Relaxed surfaces of Be8B2Cl5F17 (Pm)

Miller indices refer to the conventional cell with roughly a = 5.1 Å, b = 12.5 Å, c = 8.8 Å, beta = 90.0°. A slab's termination, or an adsorbate's site, needn't be the most stable one. Unless it was free, the lattice is the bulk crystal's, which may come from another functional.

A (010) slab (2 B, 8 Be, 5 Cl and 17 F atoms), relaxed in r2SCAN with the first 12 atoms held:
32
Lattice="5.0604 0 0 -0.0036 8.762 0 0 0 23.3418" pbc="T T F"
Be 0 0 10.382
Be 2.538 1.461 10.382
Be 2.416 4.384 10.383
Be 4.945 5.841 10.385
F 1.301 0.675 10.87
F 3.829 0.783 10.887
F 2.475 2.922 10.88
F 1.118 5.055 10.884
F 3.65 5.164 10.882
F 5.004 7.302 10.881
Cl 0.536 2.761 13.536
Cl 1.989 7.683 13.547
F 1.276 0.714 6.779
F 3.807 0.75 6.769
F 2.511 2.925 6.775
F 1.106 5.032 6.776
F 3.637 5.194 6.778
F 5.04 7.3 6.776
Be 5.06 0.001 7.273
Be 2.533 1.463 7.273
Be 2.417 4.384 7.274
Be 4.948 5.842 7.275
F 5.053 0.001 8.827
F 2.541 1.463 8.827
F 2.416 4.385 8.829
F 4.949 5.841 8.83
Cl 3.807 5.628 14.777
B 2.613 6.881 14.96
B 0.346 1.967 15.074
F 4.537 0.991 15.192
Cl 1.273 2.459 16.463
Cl 2.037 7.32 16.539
